Relaxed structures: P-4m2 InGaAs2(100) [zincblende (110)] on R-3m Sr2NBr(10-14)

4 cells of InGaAs2(100) on 3 of Sr2NBr(10-14), with [010] along [20-2-1]; the film is strained by +3.9% and −0.8% in the plane and −0.4% along its normal. The learned potential PET-MAD placed the film on the substrate, for up to three pairs of terminations. DFT then relaxed up to 6 Å on each side of the interface, with the rest of the substrate held and the rest of the film rigid, and the same atoms of each slab alone.

The interface (48 As, 21 Br, 24 Ga, 24 In, 21 N and 42 Sr atoms), relaxed in r2SCAN+rVV10:
180
Lattice="0 8.5768 0 -11.7692 0 0 0 0 57.6" pbc="T T F"
Br -7.851 2.003 7.205
Br -3.928 2.003 7.205
Br -0.005 2.003 7.205
Sr -9.806 4.688 7.229
Sr -5.883 4.688 7.229
Sr -1.96 4.688 7.229
N -7.849 6.227 7.638
N -3.926 6.227 7.638
N -0.003 6.227 7.638
Sr -9.811 8.01 7.675
Sr -5.888 8.01 7.675
Sr -1.965 8.01 7.675
Sr -7.85 6.427 10.11
Sr -3.927 6.427 10.11
Sr -0.004 6.427 10.11
Br -9.809 3.846 10.288
Br -5.886 3.846 10.288
Br -1.963 3.846 10.288
N -9.811 8.18 10.3
N -5.888 8.18 10.3
N -1.964 8.18 10.3
Sr -11.768 1.31 10.516
Sr -7.845 1.31 10.516
Sr -3.922 1.31 10.516
Sr -9.808 8.246 12.922
Sr -5.885 8.246 12.922
Sr -1.962 8.246 12.922
N -7.846 1.399 13.18
N -3.923 1.399 13.18
N 0 1.399 13.18
Br -7.846 5.688 13.18
Br -3.923 5.688 13.18
Br 0 5.688 13.18
Sr -9.808 3.128 13.438
Sr -5.885 3.128 13.438
Sr -1.962 3.128 13.438
Sr -7.846 1.464 15.807
Sr -3.923 1.464 15.807
Sr 0 1.464 15.807
N -9.808 3.193 16.065
N -5.885 3.193 16.065
N -1.962 3.193 16.065
Br -9.808 7.482 16.065
Br -5.885 7.482 16.065
Br -1.962 7.482 16.065
Sr -7.846 4.923 16.323
Sr -3.923 4.923 16.323
Sr 0 4.923 16.323
Sr -9.808 3.259 18.692
Sr -5.885 3.259 18.692
Sr -1.962 3.259 18.692
Br -7.846 0.7 18.95
Br -3.923 0.7 18.95
Br 0 0.7 18.95
N -7.846 4.988 18.95
N -3.923 4.988 18.95
N 0 4.988 18.95
Sr -9.808 6.717 19.208
Sr -5.885 6.717 19.208
Sr -1.962 6.717 19.208
Sr -3.947 5.055 21.548
Sr -0.004 5.05 21.614
Sr -7.833 5.066 21.625
Br -1.924 2.489 21.716
Br -5.926 2.484 21.825
N -5.928 6.77 21.816
N -1.906 6.779 21.793
Br -9.824 2.445 21.898
Sr -3.991 8.519 21.934
N -9.834 6.837 21.977
Sr -0.022 8.457 22.099
Sr -7.787 8.486 22.242
N -3.953 0.122 24.309
Sr -2.122 6.873 24.438
Br -3.971 4.299 24.511
Sr -5.723 6.884 24.599
Sr -2.126 1.779 24.678
Br -7.737 4.278 24.672
Sr -9.853 6.78 24.654
Br -0.074 4.309 24.814
N -7.711 0.016 24.912
N -0.151 0.051 25.012
Sr -9.893 1.749 24.99
Sr -5.6 1.701 25.213
In -7.748 8.477 27.142
In -0.918 8.525 27.137
As -2.873 6.573 27.39
As -2.851 2 27.507
As -9.149 6.326 27.592
As -8.957 2.172 27.723
In -1.707 4.31 27.902
In -7.597 4.33 27.987
As -5.759 8.563 29.199
As -5.461 4.313 29.424
Ga -4.218 6.588 29.442
As -11.528 0.002 29.523
Ga -4.278 2.013 29.482
As -11.511 4.285 29.604
Ga -10.23 6.466 29.735
Ga -10.227 2.11 29.754
In -7.191 0.002 31.468
In -7.185 4.295 31.524
In -1.419 0.004 31.565
As -2.983 2.128 31.594
In -1.442 4.289 31.604
As -2.973 6.454 31.587
As -8.744 2.147 31.678
As -8.748 6.437 31.661
As -11.543 0.007 33.639
As -5.658 0.007 33.639
Ga -10.213 2.15 33.639
Ga -4.328 2.15 33.639
As -11.543 4.295 33.639
As -5.658 4.295 33.639
Ga -10.213 6.439 33.639
Ga -4.328 6.439 33.639
As -8.827 2.132 35.696
As -2.942 2.132 35.696
In -7.279 4.275 35.696
In -1.395 4.275 35.696
As -8.827 6.421 35.696
As -2.942 6.421 35.696
In -7.279 8.564 35.696
In -1.395 8.564 35.696
As -11.543 0.007 37.752
As -5.658 0.007 37.752
Ga -10.213 2.15 37.752
Ga -4.328 2.15 37.752
As -11.543 4.295 37.752
As -5.658 4.295 37.752
Ga -10.213 6.439 37.752
Ga -4.328 6.439 37.752
As -8.827 2.132 39.808
As -2.942 2.132 39.808
In -7.279 4.275 39.809
In -1.395 4.275 39.809
As -8.827 6.421 39.808
As -2.942 6.421 39.808
In -7.279 8.564 39.809
In -1.395 8.564 39.809
As -11.543 0.007 41.865
As -5.658 0.007 41.865
Ga -10.213 2.15 41.865
Ga -4.328 2.15 41.865
As -11.543 4.295 41.865
As -5.658 4.295 41.865
Ga -10.213 6.439 41.865
Ga -4.328 6.439 41.865
As -8.827 2.132 43.921
As -2.942 2.132 43.921
In -7.279 4.275 43.921
In -1.395 4.275 43.921
As -8.827 6.421 43.921
As -2.942 6.421 43.921
In -7.279 8.564 43.921
In -1.395 8.564 43.921
Ga -10.228 2.138 45.951
Ga -4.343 2.138 45.951
As -11.572 4.282 46.01
As -5.687 4.282 46.01
Ga -10.228 6.427 45.951
Ga -4.343 6.427 45.951
As -11.572 8.571 46.01
As -5.687 8.571 46.01
As -8.811 2.134 47.99
As -2.926 2.134 47.99
As -8.811 6.423 47.99
As -2.926 6.423 47.99
In -7.255 4.279 48.163
In -1.371 4.279 48.163
In -7.255 8.567 48.163
In -1.371 8.567 48.163
Ga -10.608 2.134 49.642
Ga -4.723 2.134 49.642
Ga -10.608 6.423 49.642
Ga -4.723 6.423 49.642
As -11.68 4.276 50.386
As -5.796 4.276 50.386
As -11.68 8.564 50.386
As -5.796 8.564 50.386

The strained slab of P-4m2 InGaAs2(100) [zincblende (110)] alone (48 As, 24 Ga and 24 In atoms), relaxed in r2SCAN+rVV10:
96
Lattice="0 8.5768 0 -11.7692 0 0 0 0 38.4" pbc="T T F"
As -9.067 2.149 7.652
As -3.184 2.149 7.652
As -9.068 6.438 7.654
As -3.182 6.438 7.655
In -7.713 0.006 8.266
In -1.829 0.006 8.266
In -7.714 4.295 8.269
In -1.828 4.294 8.267
Ga -10.218 2.152 9.835
Ga -4.334 2.153 9.835
Ga -10.22 6.441 9.837
Ga -4.335 6.441 9.837
As -11.553 0.007 9.868
As -5.668 0.008 9.868
As -11.553 4.296 9.869
As -5.669 4.295 9.87
As -8.868 2.154 11.94
As -2.983 2.153 11.94
As -8.868 6.443 11.94
As -2.983 6.442 11.94
In -7.304 0.009 11.958
In -1.42 0.009 11.958
In -7.305 4.298 11.959
In -1.419 4.297 11.959
As -11.56 0.011 14.001
As -5.676 0.011 14.001
Ga -10.23 2.155 14.001
Ga -4.346 2.155 14.001
As -11.56 4.3 14.001
As -5.676 4.3 14.001
Ga -10.23 6.443 14.001
Ga -4.346 6.443 14.001
As -8.844 2.136 16.057
As -2.96 2.136 16.057
In -7.297 4.28 16.058
In -1.412 4.28 16.058
As -8.844 6.425 16.057
As -2.96 6.425 16.057
In -7.297 8.568 16.058
In -1.412 8.568 16.058
As -11.56 0.011 18.114
As -5.676 0.011 18.114
Ga -10.23 2.155 18.114
Ga -4.346 2.155 18.114
As -11.56 4.3 18.114
As -5.676 4.3 18.114
Ga -10.23 6.443 18.114
Ga -4.346 6.443 18.114
As -8.844 2.136 20.17
As -2.96 2.136 20.17
In -7.297 4.28 20.171
In -1.412 4.28 20.171
As -8.844 6.425 20.17
As -2.96 6.425 20.17
In -7.297 8.568 20.171
In -1.412 8.568 20.171
As -11.56 0.011 22.226
As -5.676 0.011 22.226
Ga -10.23 2.155 22.226
Ga -4.346 2.155 22.226
As -11.56 4.3 22.226
As -5.676 4.3 22.226
Ga -10.23 6.443 22.226
Ga -4.346 6.443 22.226
As -8.844 2.136 24.283
As -2.96 2.136 24.283
In -7.297 4.28 24.283
In -1.412 4.28 24.283
As -8.844 6.425 24.283
As -2.96 6.425 24.283
In -7.297 8.568 24.283
In -1.412 8.568 24.283
Ga -10.245 2.143 26.312
Ga -4.361 2.143 26.312
Ga -10.245 6.431 26.312
Ga -4.361 6.431 26.312
As -11.589 4.287 26.371
As -5.704 4.287 26.371
As -11.589 8.575 26.371
As -5.704 8.575 26.371
As -8.829 2.139 28.352
As -2.944 2.139 28.352
As -8.829 6.427 28.352
As -2.944 6.427 28.352
In -7.273 4.283 28.524
In -1.388 4.283 28.524
In -7.273 8.572 28.524
In -1.388 8.572 28.524
Ga -10.625 2.138 30.004
Ga -4.741 2.138 30.004
Ga -10.625 6.427 30.004
Ga -4.741 6.427 30.004
As -11.698 4.28 30.748
As -5.813 4.28 30.748
As -11.698 8.569 30.748
As -5.813 8.569 30.748

The interface (48 As, 21 Br, 24 Ga, 24 In, 21 N and 42 Sr atoms), relaxed in r2SCAN+rVV10:
180
Lattice="0 8.5768 0 -11.7692 0 0 0 0 57.6" pbc="T T F"
Br -7.851 2.003 7.159
Br -3.928 2.003 7.159
Br -0.005 2.003 7.159
Sr -9.806 4.688 7.183
Sr -5.883 4.688 7.183
Sr -1.96 4.688 7.183
N -7.849 6.227 7.593
N -3.926 6.227 7.593
N -0.003 6.227 7.593
Sr -9.811 8.01 7.629
Sr -5.888 8.01 7.629
Sr -1.965 8.01 7.629
Sr -7.85 6.427 10.064
Sr -3.927 6.427 10.064
Sr -0.004 6.427 10.064
Br -9.809 3.846 10.242
Br -5.886 3.846 10.242
Br -1.963 3.846 10.242
N -9.811 8.18 10.254
N -5.888 8.18 10.254
N -1.964 8.18 10.254
Sr -11.768 1.31 10.47
Sr -7.845 1.31 10.47
Sr -3.922 1.31 10.47
Sr -9.808 8.246 12.876
Sr -5.885 8.246 12.876
Sr -1.962 8.246 12.876
N -7.846 1.399 13.134
N -3.923 1.399 13.134
N 0 1.399 13.134
Br -7.846 5.688 13.134
Br -3.923 5.688 13.134
Br 0 5.688 13.134
Sr -9.808 3.128 13.392
Sr -5.885 3.128 13.392
Sr -1.962 3.128 13.392
Sr -7.846 1.464 15.761
Sr -3.923 1.464 15.761
Sr 0 1.464 15.761
N -9.808 3.193 16.019
N -5.885 3.193 16.019
N -1.962 3.193 16.019
Br -9.808 7.482 16.019
Br -5.885 7.482 16.019
Br -1.962 7.482 16.019
Sr -7.846 4.923 16.277
Sr -3.923 4.923 16.277
Sr 0 4.923 16.277
Sr -9.808 3.259 18.646
Sr -5.885 3.259 18.646
Sr -1.962 3.259 18.646
Br -7.846 0.7 18.904
Br -3.923 0.7 18.904
Br 0 0.7 18.904
N -7.846 4.988 18.904
N -3.923 4.988 18.904
N 0 4.988 18.904
Sr -9.808 6.717 19.162
Sr -5.885 6.717 19.162
Sr -1.962 6.717 19.162
Sr -0.007 5.076 21.537
Sr -7.866 5.066 21.557
Sr -3.908 5.065 21.587
Br -9.801 2.516 21.73
N -9.805 6.76 21.743
Br -5.863 2.495 21.762
Br -1.999 2.478 21.842
N -5.835 6.818 21.833
N -2.015 6.821 21.813
Sr -7.87 8.511 21.941
Sr -0.035 8.532 21.958
Sr -3.881 8.474 22.089
N -7.88 0.134 24.383
N -0.03 0.139 24.379
Sr -9.844 6.965 24.433
Br -11.754 4.339 24.533
Sr -6.037 6.868 24.474
Sr -1.812 6.9 24.607
Br -3.826 4.337 24.696
Sr -9.845 1.724 24.766
Sr -6.075 1.821 24.765
Br -7.946 4.37 24.756
N -3.839 0.066 25.115
Sr -1.738 1.764 25.132
Ga -4.209 8.566 26.966
As -11.238 6.538 27.428
As -5.454 6.404 27.472
As -11.221 2.235 27.552
As -5.353 2.255 27.598
Ga -4.287 4.371 28.103
Ga -10.123 0.066 28.15
Ga -10.183 4.416 28.223
As -2.675 0.068 29.434
In -1.06 2.117 29.708
In -6.836 2.214 29.713
As -2.46 4.383 29.727
In -6.812 6.534 29.678
In -1.017 6.626 29.651
As -8.378 0.077 29.817
As -8.367 4.382 29.818
Ga -3.844 0.081 31.674
As -11.147 2.222 31.742
As -11.152 6.518 31.732
Ga -9.828 0.077 31.827
As -5.21 2.22 31.773
Ga -9.822 4.375 31.813
Ga -3.903 4.377 31.776
As -5.215 6.527 31.761
As -8.402 0.087 33.821
As -2.518 0.087 33.821
In -6.855 2.232 33.821
In -0.97 2.232 33.821
As -8.402 4.375 33.821
As -2.518 4.375 33.821
In -6.855 6.521 33.821
In -0.97 6.521 33.821
Ga -9.788 0.069 35.877
Ga -3.904 0.069 35.877
As -11.118 2.212 35.877
As -5.234 2.212 35.877
Ga -9.788 4.357 35.877
Ga -3.904 4.357 35.877
As -11.118 6.5 35.877
As -5.234 6.5 35.877
As -8.402 0.087 37.934
As -2.518 0.087 37.934
In -6.855 2.232 37.934
In -0.97 2.232 37.934
As -8.402 4.375 37.934
As -2.518 4.375 37.934
In -6.855 6.521 37.934
In -0.97 6.521 37.934
Ga -9.788 0.069 39.99
Ga -3.904 0.069 39.99
As -11.118 2.212 39.99
As -5.234 2.212 39.99
Ga -9.788 4.357 39.99
Ga -3.904 4.357 39.99
As -11.118 6.5 39.99
As -5.234 6.5 39.99
As -8.402 0.087 42.046
As -2.518 0.087 42.046
In -6.855 2.232 42.047
In -0.97 2.232 42.047
As -8.402 4.375 42.046
As -2.518 4.375 42.046
In -6.855 6.521 42.047
In -0.97 6.521 42.047
Ga -9.788 0.069 44.103
Ga -3.904 0.069 44.103
As -11.118 2.212 44.103
As -5.234 2.212 44.103
Ga -9.788 4.357 44.103
Ga -3.904 4.357 44.103
As -11.118 6.5 44.103
As -5.234 6.5 44.103
In -6.857 2.214 46.146
In -0.972 2.214 46.146
In -6.857 6.502 46.146
In -0.972 6.502 46.146
As -8.421 0.069 46.162
As -2.537 0.069 46.162
As -8.421 4.357 46.162
As -2.537 4.357 46.162
As -11.112 2.216 48.239
As -5.228 2.216 48.239
As -11.112 6.504 48.239
As -5.228 6.504 48.239
Ga -9.779 0.071 48.266
Ga -3.895 0.071 48.266
Ga -9.779 4.36 48.266
Ga -3.895 4.36 48.266
In -7.274 2.219 49.839
In -1.39 2.219 49.839
In -7.274 6.507 49.839
In -1.39 6.507 49.839
As -8.63 0.077 50.446
As -2.745 0.077 50.446
As -8.63 4.365 50.446
As -2.745 4.365 50.446

The strained slab of P-4m2 InGaAs2(100) [zincblende (110)] alone (48 As, 24 Ga and 24 In atoms), relaxed in r2SCAN+rVV10:
96
Lattice="0 8.5768 0 -11.7692 0 0 0 0 38.4" pbc="T T F"
As -11.274 2.232 7.655
As -5.391 2.232 7.656
As -11.273 6.521 7.656
As -5.39 6.521 7.656
Ga -10.219 0.088 8.419
Ga -4.335 0.089 8.419
Ga -10.218 4.376 8.419
Ga -4.335 4.376 8.419
In -6.853 2.232 9.878
In -0.968 2.233 9.878
In -6.853 6.521 9.878
In -0.968 6.521 9.878
As -8.405 0.088 10.056
As -2.52 0.088 10.056
As -8.404 4.377 10.056
As -2.52 4.377 10.056
As -11.166 2.232 12.024
As -5.282 2.232 12.025
As -11.166 6.521 12.024
As -5.281 6.521 12.025
Ga -9.826 0.088 12.095
Ga -3.942 0.088 12.095
Ga -9.826 4.376 12.095
Ga -3.942 4.376 12.095
As -8.423 0.091 14.119
As -2.538 0.091 14.119
In -6.875 2.236 14.12
In -0.991 2.236 14.12
As -8.423 4.38 14.119
As -2.538 4.38 14.119
In -6.875 6.525 14.12
In -0.991 6.525 14.12
Ga -9.809 0.073 16.176
Ga -3.924 0.073 16.176
As -11.139 2.216 16.176
As -5.254 2.216 16.176
Ga -9.809 4.362 16.176
Ga -3.924 4.362 16.176
As -11.139 6.505 16.176
As -5.254 6.505 16.176
As -8.423 0.091 18.232
As -2.538 0.091 18.232
In -6.875 2.236 18.233
In -0.991 2.236 18.233
As -8.423 4.38 18.232
As -2.538 4.38 18.232
In -6.875 6.525 18.233
In -0.991 6.525 18.233
Ga -9.809 0.073 20.288
Ga -3.924 0.073 20.288
As -11.139 2.216 20.288
As -5.254 2.216 20.288
Ga -9.809 4.362 20.288
Ga -3.924 4.362 20.288
As -11.139 6.505 20.288
As -5.254 6.505 20.288
As -8.423 0.091 22.345
As -2.538 0.091 22.345
In -6.875 2.236 22.345
In -0.991 2.236 22.345
As -8.423 4.38 22.345
As -2.538 4.38 22.345
In -6.875 6.525 22.345
In -0.991 6.525 22.345
Ga -9.809 0.073 24.401
Ga -3.924 0.073 24.401
As -11.139 2.216 24.401
As -5.254 2.216 24.401
Ga -9.809 4.362 24.401
Ga -3.924 4.362 24.401
As -11.139 6.505 24.401
As -5.254 6.505 24.401
In -6.877 2.218 26.445
In -0.993 2.218 26.445
In -6.877 6.507 26.445
In -0.993 6.507 26.445
As -8.442 0.073 26.461
As -2.557 0.073 26.461
As -8.442 4.361 26.461
As -2.557 4.361 26.461
As -11.133 2.22 28.538
As -5.248 2.22 28.538
As -11.133 6.508 28.538
As -5.248 6.508 28.538
Ga -9.8 0.076 28.564
Ga -3.915 0.076 28.564
Ga -9.8 4.364 28.564
Ga -3.915 4.364 28.564
In -7.295 2.223 30.137
In -1.41 2.223 30.137
In -7.295 6.512 30.137
In -1.41 6.512 30.137
As -8.65 0.081 30.745
As -2.766 0.081 30.745
As -8.65 4.37 30.745
As -2.766 4.37 30.745
